Relaxed structures: I41md TaAs(103) on C2/m Al2O3(100)

3 cells of TaAs(103) on 5 of Al2O3(100), with [3-1-1] along [02-1]; the film is strained by +1.5% and −0.1% in the plane and −0.3% along its normal. The learned potential PET-MAD placed the film on the substrate, for up to three pairs of terminations. DFT then relaxed up to 6 Å on each side of the interface, with the rest of the substrate held and the rest of the film rigid, and the same atoms of each slab alone.

The interface (80 Al, 30 As, 120 O and 30 Ta atoms), relaxed in r2SCAN+rVV10:
260
Lattice="-5.8057 5.6097 0 -8.7086 -5.6097 0 0 0 48" pbc="T T F"
O -7.257 -4.471 6.504
O -13.063 -1.299 6.529
O -10.161 -1.299 6.529
O -7.258 -1.299 6.529
O -4.355 -1.299 6.529
O -10.16 1.139 6.504
O -7.257 1.139 6.504
O -4.354 1.139 6.504
O -1.451 1.139 6.504
O -7.258 4.311 6.529
Al -11.611 -0.076 6.763
Al -8.708 -0.076 6.763
Al -5.805 -0.076 6.763
Al -2.902 -0.076 6.763
Al -5.805 5.534 6.763
Al -10.159 -2.891 7.343
Al -7.256 -2.891 7.343
Al -10.159 2.719 7.343
Al -7.256 2.719 7.343
Al -4.353 2.719 7.343
O -8.708 -2.907 8.358
O -5.805 -2.907 8.358
O -8.708 2.703 8.358
O -5.805 2.703 8.358
O -2.902 2.703 8.358
O -11.611 -0.051 8.582
O -8.708 -0.051 8.582
O -5.805 -0.051 8.582
O -2.902 -0.051 8.582
O -5.805 5.559 8.582
Al -13.062 -0.087 9.548
Al -10.159 -0.087 9.548
Al -7.256 -0.087 9.548
Al -4.354 -0.087 9.548
Al -1.451 -0.087 9.548
Al -8.708 -2.812 10.239
Al -5.805 -2.812 10.239
Al -8.708 2.798 10.239
Al -5.805 2.798 10.239
Al -2.902 2.798 10.239
O -10.159 -1.645 10.332
O -7.256 -1.645 10.332
O -4.354 -1.645 10.332
O -7.256 3.965 10.332
O -4.354 3.965 10.332
O -10.159 -4.156 10.437
O -7.256 -4.156 10.437
O -10.159 1.454 10.437
O -7.256 1.454 10.437
O -4.353 1.454 10.437
O -8.709 -2.974 12.185
O -5.806 -2.974 12.185
O -8.709 2.636 12.185
O -5.806 2.636 12.185
O -2.903 2.636 12.185
O -8.709 -5.504 12.314
O -11.611 0.106 12.314
O -8.709 0.106 12.314
O -5.806 0.106 12.314
O -2.903 0.106 12.314
Al -7.257 -4.326 12.355
Al -10.16 1.284 12.355
Al -7.257 1.284 12.355
Al -4.354 1.284 12.355
Al -1.451 1.284 12.355
Al -11.611 -1.447 13.123
Al -8.709 -1.447 13.123
Al -5.806 -1.447 13.123
Al -2.903 -1.448 13.123
Al -5.806 4.162 13.123
O -10.16 -1.497 14.105
O -7.257 -1.497 14.105
O -4.354 -1.497 14.105
O -7.257 4.113 14.105
O -4.354 4.113 14.105
O -10.16 -4.204 14.214
O -7.257 -4.204 14.214
O -10.16 1.406 14.214
O -7.257 1.406 14.214
O -4.354 1.406 14.214
Al -8.709 -4.253 15.196
Al -11.611 1.357 15.196
Al -8.709 1.357 15.196
Al -5.806 1.357 15.196
Al -2.903 1.357 15.196
Al -13.063 -1.375 15.964
Al -10.16 -1.375 15.964
Al -7.257 -1.375 15.964
Al -4.354 -1.375 15.964
O -11.611 -0.197 16.006
O -8.709 -0.197 16.006
O -5.806 -0.197 16.006
O -2.903 -0.197 16.006
Al -7.257 4.235 15.964
O -5.806 5.413 16.006
O -11.611 -2.727 16.134
O -8.709 -2.727 16.134
O -5.806 -2.727 16.134
O -8.709 2.883 16.134
O -5.806 2.883 16.134
O -10.16 -1.549 17.887
O -7.257 -1.549 17.887
O -4.354 -1.549 17.887
O -7.257 4.061 17.887
O -4.354 4.061 17.887
O -10.16 -4.079 18.015
O -7.257 -4.079 18.015
O -10.16 1.531 18.015
O -7.257 1.531 18.015
O -4.354 1.531 18.015
Al -8.709 -2.901 18.057
Al -5.806 -2.901 18.057
Al -8.709 2.709 18.057
Al -5.806 2.709 18.057
Al -2.903 2.709 18.057
Al -13.063 -0.022 18.825
Al -10.16 -0.022 18.825
Al -7.257 -0.022 18.825
Al -4.354 -0.022 18.825
Al -1.451 -0.022 18.825
O -11.611 -0.072 19.807
O -8.709 -0.072 19.807
O -5.806 -0.072 19.807
O -2.903 -0.072 19.807
O -5.806 5.538 19.807
O -11.611 -2.778 19.916
O -8.709 -2.779 19.916
O -5.806 -2.779 19.916
O -8.709 2.831 19.916
O -5.806 2.831 19.916
Al -10.16 -2.828 20.898
Al -7.257 -2.828 20.898
Al -10.16 2.782 20.898
Al -7.257 2.782 20.898
Al -4.354 2.782 20.898
Al -8.709 -5.559 21.666
O -7.257 -4.381 21.708
Al -11.611 0.05 21.666
Al -8.709 0.05 21.666
Al -5.806 0.05 21.666
Al -2.903 0.05 21.666
O -10.16 1.228 21.708
O -7.257 1.228 21.708
O -4.354 1.228 21.708
O -1.451 1.228 21.708
O -13.063 -1.302 21.836
O -10.16 -1.302 21.836
O -7.257 -1.302 21.836
O -4.354 -1.302 21.836
O -7.257 4.308 21.836
O -11.61 -0.125 23.592
O -8.709 -0.122 23.592
O -5.806 -0.125 23.589
O -2.904 -0.126 23.59
O -5.809 5.482 23.587
O -11.611 -2.635 23.702
O -8.71 -2.633 23.698
O -5.806 -2.636 23.708
O -8.711 2.971 23.709
O -5.807 2.969 23.696
Al -10.159 -1.465 23.778
Al -7.259 -1.467 23.778
Al -4.356 -1.469 23.776
Al -7.258 4.137 23.773
Al -4.356 4.14 23.772
Al -8.716 -4.193 24.471
Al -11.607 1.415 24.488
Al -8.711 1.415 24.495
Al -5.804 1.415 24.48
Al -2.907 1.417 24.478
O -7.265 -4.231 25.434
O -1.456 1.384 25.445
O -10.16 1.369 25.467
O -7.251 1.379 25.455
O -4.355 1.385 25.455
O -13.069 -1.384 25.65
O -10.154 -1.374 25.664
O -7.264 -1.362 25.66
O -4.361 -1.361 25.654
O -7.254 4.232 25.653
Al -11.616 -1.401 26.651
Al -8.707 -1.388 26.68
Al -5.811 -1.383 26.664
Al -2.905 -1.385 26.651
Al -5.807 4.216 26.662
Al -7.267 -4.201 27.244
Al -10.163 -4.199 27.265
Al -10.174 1.406 27.303
Al -7.253 1.405 27.27
Al -4.347 1.395 27.276
O -8.715 2.632 27.442
O -8.723 -5.421 27.481
O -8.71 -2.978 27.485
O -5.827 -2.974 27.46
O -11.634 0.174 27.477
O -8.695 0.18 27.548
O -5.803 0.189 27.513
O -2.897 0.182 27.506
O -5.794 2.638 27.512
O -2.903 2.635 27.494
As -13.557 -0.573 30.271
As -10.663 1.301 30.264
As -7.781 3.151 30.278
As -9.709 -3.274 30.778
As -6.8 -1.403 30.776
As -3.911 0.475 30.784
Ta -11.174 -1.092 31.078
Ta -8.274 0.771 31.07
Ta -5.383 2.665 31.052
Ta -7.203 -3.913 31.51
Ta -4.305 -2.029 31.511
Ta -1.405 -0.173 31.502
As -9.431 -0.609 32.874
As -6.532 1.267 32.865
As -3.635 3.133 32.866
As -8.398 -5.253 33.421
As -5.491 -3.383 33.424
Ta -9.862 -3.112 33.424
As -2.589 -1.51 33.421
Ta -6.953 -1.239 33.423
Ta -4.055 0.632 33.426
Ta -11.718 -0.269 34.076
Ta -8.814 1.602 34.08
Ta -5.913 3.471 34.078
As -8.183 -2.508 35.372
As -5.28 -0.638 35.372
As -2.377 1.232 35.372
Ta -8.604 -5.005 36.015
Ta -5.701 -3.136 36.015
Ta -2.798 -1.266 36.015
As -10.034 0.308 35.997
As -7.131 2.178 35.997
As -4.228 4.048 35.997
Ta -10.456 -2.192 36.64
Ta -7.553 -0.322 36.64
Ta -4.65 1.548 36.64
As -6.93 -4.405 37.952
As -4.027 -2.535 37.952
As -1.124 -0.665 37.952
As -8.736 -1.662 38.501
As -5.833 0.208 38.501
As -2.931 2.078 38.501
Ta -13.144 -1.312 38.624
Ta -10.241 0.557 38.624
Ta -7.338 2.427 38.624
Ta -9.146 -4.171 39.422
Ta -6.243 -2.301 39.422
Ta -3.341 -0.431 39.422
As -11.36 -0.885 40.606
As -8.457 0.985 40.606
As -5.554 2.855 40.606
Ta -8.913 -1.473 40.941
Ta -6.01 0.397 40.941
Ta -3.107 2.266 40.941
Ta -13.774 -0.347 41.216
Ta -10.871 1.523 41.216
Ta -7.968 3.392 41.216
As -7.537 -3.447 41.595
As -4.634 -1.577 41.595
As -1.731 0.293 41.595

The strained slab of I41md TaAs(103) alone (30 As and 30 Ta atoms), relaxed in r2SCAN+rVV10:
60
Lattice="-5.8057 5.6097 0 -8.7086 -5.6097 0 0 0 25.6" pbc="T T F"
As -13.572 -0.614 7.089
As -10.669 1.255 7.089
As -7.766 3.125 7.089
As -9.714 -3.286 7.681
As -6.811 -1.416 7.681
As -3.908 0.454 7.681
Ta -11.189 -1.101 7.972
Ta -8.286 0.769 7.972
Ta -5.383 2.639 7.972
Ta -7.207 -3.938 8.382
Ta -4.305 -2.068 8.382
Ta -1.402 -0.198 8.382
As -9.438 -0.628 9.766
As -6.535 1.242 9.766
As -3.632 3.112 9.766
As -8.401 -5.272 10.299
As -5.498 -3.402 10.299
Ta -9.862 -3.129 10.317
As -2.595 -1.532 10.299
Ta -6.959 -1.259 10.317
Ta -4.056 0.611 10.317
Ta -11.723 -0.287 10.966
Ta -8.821 1.583 10.966
Ta -5.918 3.453 10.966
As -8.185 -2.53 12.259
As -5.282 -0.66 12.259
As -2.379 1.21 12.259
Ta -8.606 -5.028 12.902
Ta -5.703 -3.158 12.902
Ta -2.8 -1.288 12.902
As -10.035 0.286 12.884
As -7.132 2.156 12.884
As -4.23 4.026 12.884
Ta -10.458 -2.214 13.527
Ta -7.555 -0.344 13.527
Ta -4.652 1.525 13.527
As -6.931 -4.428 14.839
As -4.029 -2.558 14.839
As -1.126 -0.688 14.839
As -8.738 -1.684 15.388
As -5.835 0.186 15.388
As -2.932 2.056 15.388
Ta -10.243 0.535 15.511
Ta -7.34 2.405 15.511
Ta -4.437 4.275 15.511
Ta -9.148 -4.193 16.309
Ta -6.245 -2.323 16.309
Ta -3.342 -0.453 16.309
As -11.361 -0.908 17.493
As -8.459 0.962 17.493
As -5.556 2.832 17.493
Ta -8.915 -1.496 17.828
Ta -6.012 0.374 17.828
Ta -3.109 2.244 17.828
Ta -13.775 -0.37 18.103
Ta -10.873 1.5 18.103
Ta -7.97 3.37 18.103
As -7.539 -3.47 18.482
As -4.636 -1.6 18.482
As -1.733 0.27 18.482
